Relaxed structures: Pm-3m VTc(110) on Cmc21 Si2N2O(110)

6 cells of VTc(110) on 3 of Si2N2O(110), with [1-11] along [1-10]; the film is strained by +0.3% and −1.1% in the plane and +0.4% along its normal. The learned potential PET-MAD placed the film on the substrate, for up to three pairs of terminations. DFT then relaxed up to 6 Å on each side of the interface, with the rest of the substrate held and the rest of the film rigid, and the same atoms of each slab alone.

The interface (48 N, 24 O, 48 Si, 36 Tc and 36 V atoms), relaxed in r2SCAN+rVV10:
192
Lattice="0 5.2174 0 -14.5465 0 0 0 0 43.2" pbc="T T F"
N -13.819 2.259 6.826
N -8.97 2.259 6.826
N -4.121 2.259 6.826
Si -12.316 2.621 7.243
Si -7.467 2.621 7.243
Si -2.618 2.621 7.243
O -11.732 4.103 7.353
O -6.883 4.103 7.353
O -2.034 4.103 7.353
N -11.366 1.462 7.984
N -6.517 1.462 7.984
N -1.668 1.462 7.984
Si -14.519 1.683 8.226
Si -9.67 1.683 8.226
Si -4.821 1.683 8.226
Si -12.12 0.007 8.505
Si -7.272 0.007 8.505
Si -2.423 0.007 8.505
N -13.802 0.19 8.794
N -8.953 0.19 8.794
N -4.104 0.19 8.794
O -14.326 2.77 9.46
O -9.477 2.77 9.46
O -4.628 2.77 9.46
Si -9.701 4.314 9.911
Si -4.852 4.314 9.911
Si -0.003 4.314 9.911
N -11.379 4.71 9.97
N -6.53 4.71 9.97
N -1.681 4.71 9.97
N -13.799 4.506 11.45
N -8.95 4.506 11.45
N -4.102 4.506 11.45
Si -12.126 4.879 11.513
Si -7.277 4.879 11.513
Si -2.429 4.879 11.513
O -11.867 1.174 12.044
O -7.019 1.174 12.044
O -2.17 1.174 12.044
N -11.373 3.775 12.604
N -6.524 3.775 12.604
N -1.675 3.775 12.604
Si -9.699 4.005 12.92
Si -4.85 4.005 12.92
Si -0.001 4.005 12.92
Si -12.123 2.328 13.158
Si -7.274 2.328 13.158
Si -2.425 2.328 13.158
N -13.797 2.558 13.474
N -8.948 2.558 13.474
N -4.1 2.558 13.474
O -14.292 5.16 14.035
O -9.443 5.16 14.035
O -4.594 5.16 14.035
Si -9.699 1.455 14.57
Si -4.85 1.455 14.57
Si -0.001 1.455 14.57
N -11.373 1.84 14.635
N -6.524 1.84 14.635
N -1.675 1.84 14.635
N -13.797 1.605 16.112
N -8.948 1.605 16.112
N -4.1 1.605 16.112
Si -12.123 1.991 16.177
Si -7.274 1.991 16.177
Si -2.425 1.991 16.177
O -11.867 3.503 16.712
O -7.019 3.503 16.712
O -2.17 3.503 16.712
N -11.373 0.887 17.273
N -6.524 0.887 17.273
N -1.675 0.887 17.273
Si -9.699 1.118 17.589
Si -4.85 1.118 17.589
Si -0.001 1.118 17.589
Si -12.123 4.658 17.826
Si -7.274 4.658 17.826
Si -2.425 4.658 17.826
N -13.797 4.888 18.143
N -8.948 4.888 18.143
N -4.1 4.888 18.143
O -14.292 2.272 18.703
O -9.443 2.272 18.703
O -4.594 2.272 18.703
Si -14.543 3.781 19.227
Si -9.693 3.784 19.234
Si -4.855 3.788 19.24
N -11.367 4.151 19.304
N -6.528 4.193 19.317
N -1.669 4.166 19.293
N -13.773 3.896 20.755
N -8.943 3.949 20.782
N -4.106 3.981 20.776
Si -2.424 4.338 20.826
Si -12.102 4.257 20.86
Si -7.269 4.365 20.87
O -2.211 0.649 21.311
O -11.822 0.538 21.411
O -6.94 0.627 21.473
N -1.665 3.22 21.903
N -11.357 3.138 21.971
N -6.521 3.275 21.972
Si -14.529 3.363 22.197
Si -9.678 3.358 22.228
Si -4.844 3.553 22.272
Si -2.441 1.786 22.449
Si -12.092 1.668 22.552
Si -7.242 1.815 22.552
N -8.949 1.896 22.739
N -13.775 1.924 22.767
N -4.091 2.101 22.78
O -14.26 4.501 23.319
O -9.306 4.464 23.39
O -4.561 4.746 23.385
Si -14.532 0.813 23.881
Si -9.643 0.794 23.904
N -1.659 1.248 23.866
N -11.35 1.078 24.014
Si -4.827 1.082 23.975
N -6.492 1.595 24.091
V -1.74 1.38 25.733
V -6.521 3.037 25.737
V -11.533 4.989 25.709
Tc -11.441 2.335 25.893
V -13.775 3.151 25.936
Tc -8.994 4.054 25.912
Tc -6.526 0.452 25.967
V -4.155 4.748 25.968
Tc -13.813 0.542 26.139
V -8.938 1.45 26.144
Tc -4.103 2.205 26.07
Tc -1.688 3.978 26.073
Tc -10.182 0.552 28.014
V -5.336 1.387 28.031
Tc -7.718 2.288 28.043
V -10.189 3.207 27.985
Tc -12.583 4.001 28.043
Tc -5.32 3.993 28.039
V -7.74 4.827 28.009
Tc -2.901 0.5 28.079
V -12.551 1.421 28.061
Tc -0.47 2.271 28.086
V -2.858 3.1 28.057
V -0.513 4.886 28.064
Tc -13.795 0.526 30.185
Tc -6.537 0.52 30.172
V -8.957 1.4 30.155
V -1.68 1.389 30.177
Tc -11.37 2.27 30.168
Tc -4.109 2.258 30.181
V -13.801 3.139 30.154
V -6.532 3.128 30.167
Tc -8.961 4.013 30.155
Tc -1.683 4.001 30.194
V -11.379 4.877 30.174
V -4.112 4.868 30.153
Tc -10.166 0.526 32.303
Tc -2.892 0.526 32.303
V -12.589 1.396 32.295
V -5.316 1.396 32.295
Tc -7.741 2.265 32.303
Tc -0.468 2.265 32.303
V -10.165 3.135 32.295
V -2.892 3.135 32.295
Tc -12.59 4.004 32.303
Tc -5.317 4.004 32.303
V -7.74 4.875 32.295
V -0.467 4.875 32.295
Tc -13.803 0.527 34.399
Tc -6.529 0.527 34.399
V -8.955 1.397 34.42
V -1.682 1.397 34.42
Tc -11.378 2.266 34.399
Tc -4.105 2.266 34.399
V -13.804 3.136 34.42
V -6.53 3.136 34.42
Tc -8.954 4.005 34.399
Tc -1.681 4.005 34.399
V -11.379 4.875 34.42
V -4.106 4.875 34.42
Tc -10.172 0.525 36.431
Tc -2.899 0.525 36.431
Tc -7.747 2.264 36.431
Tc -0.474 2.264 36.431
Tc -12.596 4.003 36.431
Tc -5.323 4.003 36.431
V -12.598 1.394 36.462
V -5.324 1.394 36.462
V -10.173 3.133 36.462
V -2.9 3.133 36.462
V -7.749 4.872 36.462
V -0.476 4.872 36.462

The strained slab of Pm-3m VTc(110) alone (36 Tc and 36 V atoms), relaxed in r2SCAN+rVV10:
72
Lattice="0 5.2174 0 -14.5465 0 0 0 0 24" pbc="T T F"
V -8.914 1.406 6.747
V -1.641 1.405 6.747
V -13.763 3.145 6.747
V -6.49 3.145 6.747
V -11.338 4.884 6.747
V -4.065 4.884 6.747
Tc -13.763 0.536 6.752
Tc -6.49 0.537 6.752
Tc -11.339 2.276 6.753
Tc -4.065 2.275 6.752
Tc -8.914 4.014 6.752
Tc -1.641 4.015 6.752
Tc -10.126 0.536 8.793
Tc -2.853 0.536 8.793
V -12.55 1.406 8.774
V -5.277 1.406 8.774
Tc -7.702 2.276 8.793
Tc -0.428 2.276 8.793
V -10.126 3.145 8.774
V -2.852 3.145 8.774
Tc -12.55 4.015 8.794
Tc -5.277 4.015 8.793
V -7.701 4.884 8.774
V -0.428 4.885 8.775
Tc -13.762 0.536 10.916
Tc -6.489 0.536 10.916
V -8.914 1.406 10.923
V -1.641 1.406 10.923
Tc -11.338 2.276 10.916
Tc -4.065 2.276 10.916
V -13.763 3.145 10.923
V -6.49 3.145 10.923
Tc -8.914 4.015 10.916
Tc -1.64 4.015 10.916
V -11.338 4.884 10.923
V -4.065 4.884 10.923
V -12.55 1.406 13.047
V -5.277 1.406 13.047
V -10.126 3.146 13.047
V -2.853 3.146 13.047
V -7.702 4.885 13.047
V -0.428 4.885 13.047
Tc -10.127 0.536 13.054
Tc -2.853 0.536 13.054
Tc -7.702 2.275 13.054
Tc -0.429 2.275 13.054
Tc -12.551 4.014 13.054
Tc -5.278 4.014 13.054
Tc -13.764 0.537 15.151
Tc -6.49 0.537 15.151
V -8.916 1.407 15.171
V -1.643 1.407 15.171
Tc -11.339 2.276 15.151
Tc -4.066 2.276 15.151
V -13.765 3.146 15.171
V -6.492 3.146 15.171
Tc -8.915 4.015 15.151
Tc -1.642 4.015 15.151
V -11.34 4.885 15.171
V -4.067 4.885 15.171
Tc -10.133 0.535 17.182
Tc -2.86 0.535 17.182
V -12.559 1.404 17.213
V -5.285 1.404 17.213
Tc -7.708 2.274 17.182
Tc -0.435 2.274 17.182
V -10.134 3.143 17.213
V -2.861 3.143 17.213
Tc -12.557 4.014 17.182
Tc -5.284 4.014 17.182
V -7.71 4.882 17.213
V -0.437 4.882 17.213
